Relaxed structures from a DFT study of gaseous W(CO)4(CNMe); name: tetracarbonyl(methyl isocyanide)tungsten

They can include metastable forms and fragments. An ion may have rearranged or come apart. Learned potentials proposed many of the starting structures.

The neutral form of W(CO)4(CNMe) (6 C, 3 H, 1 N, 4 O and 1 W atoms, singlet), relaxed in ωB97X-D3(BJ):
15
pbc="F F F"
W -0.306 1.027 0.863
C 0.203 2.406 -0.571
O 0.561 3.172 -1.345
C -0.68 -0.342 2.347
O -0.814 -1.104 3.192
C -0.292 2.5 2.254
O -0.258 3.332 3.045
C 1.585 0.737 1.161
O 2.716 0.553 1.328
C -0.441 -0.51 -0.616
N -0.475 -1.355 -1.413
C -0.455 -2.4 -2.375
H 0.42 -3.042 -2.198
H -0.395 -1.972 -3.386
H -1.37 -3.002 -2.286

The cation of W(CO)4(CNMe) (6 C, 3 H, 1 N, 4 O and 1 W atoms, charge +1, doublet), relaxed in ωB97X-D3(BJ):
15
pbc="F F F"
W -0.195 1.009 0.882
C 0.224 2.391 -0.608
O 0.481 3.142 -1.418
C -0.642 -0.397 2.339
O -0.854 -1.172 3.139
C -0.326 2.554 2.301
O -0.394 3.385 3.065
C 1.751 0.777 1.257
O 2.862 0.633 1.461
C -0.357 -0.547 -0.627
N -0.432 -1.376 -1.424
C -0.515 -2.407 -2.411
H 0.326 -3.098 -2.264
H -0.463 -1.953 -3.409
H -1.466 -2.942 -2.283

The anion of W(CO)4(CNMe) (6 C, 3 H, 1 N, 4 O and 1 W atoms, charge -1, doublet), relaxed in ωB97X-D3(BJ):
15
pbc="F F F"
W -0.894 -0.898 0.223
C 0.553 -2.33 0.316
O 1.375 -3.147 0.348
C -0.702 -0.729 -1.706
O -0.58 -0.619 -2.864
C -2.32 -2.339 0.138
O -3.139 -3.165 0.101
C -2.341 0.537 0.278
O -3.166 1.352 0.289
C 0.492 0.509 0.791
N 1.305 1.333 1.138
C 2.177 2.198 0.381
H 1.966 3.251 0.627
H 2.048 2.052 -0.706
H 3.228 1.995 0.645

The neutral form of W(CO)3(CNMe) (5 C, 3 H, 1 N, 3 O and 1 W atoms, singlet), relaxed in ωB97X-D3(BJ):
13
pbc="F F F"
W -0.54 1.583 0.057
C -0.355 3.581 0.225
O -0.187 4.716 0.328
C 0.7 1.403 1.512
O 1.46 1.281 2.381
C 0.989 1.599 -1.105
O 1.923 1.596 -1.796
C -0.736 -0.534 -0.122
N -0.744 -1.694 -0.208
C -0.648 -3.107 -0.3
H -1.379 -3.483 -1.03
H 0.366 -3.384 -0.625
H -0.85 -3.557 0.682

The cation of W(CO)3(CNMe) (5 C, 3 H, 1 N, 3 O and 1 W atoms, charge +1, doublet), relaxed in ωB97X-D3(BJ):
13
pbc="F F F"
W -0.416 1.569 0.034
C -0.371 3.644 0.256
O -0.318 4.766 0.395
C 0.894 1.543 1.486
O 1.678 1.515 2.317
C 1.218 1.512 -1.049
O 2.182 1.463 -1.659
C -0.66 -0.59 -0.145
N -0.755 -1.735 -0.229
C -0.846 -3.158 -0.333
H -1.552 -3.41 -1.137
H 0.15 -3.56 -0.561
H -1.206 -3.558 0.625

The anion of W(CO)3(CNMe) (5 C, 3 H, 1 N, 3 O and 1 W atoms, charge -1, doublet), relaxed in ωB97X-D3(BJ):
13
pbc="F F F"
W -0.385 1.394 0.07
C -0.375 3.376 0.229
O -0.348 4.542 0.325
C 0.858 1.303 1.532
O 1.604 1.232 2.437
C 1.158 1.509 -1.07
O 2.093 1.566 -1.779
C -1.067 -0.569 -0.164
N -1.478 -1.71 -0.303
C -0.664 -2.917 -0.315
H -0.811 -3.448 -1.27
H 0.409 -2.69 -0.187
H -0.992 -3.588 0.495
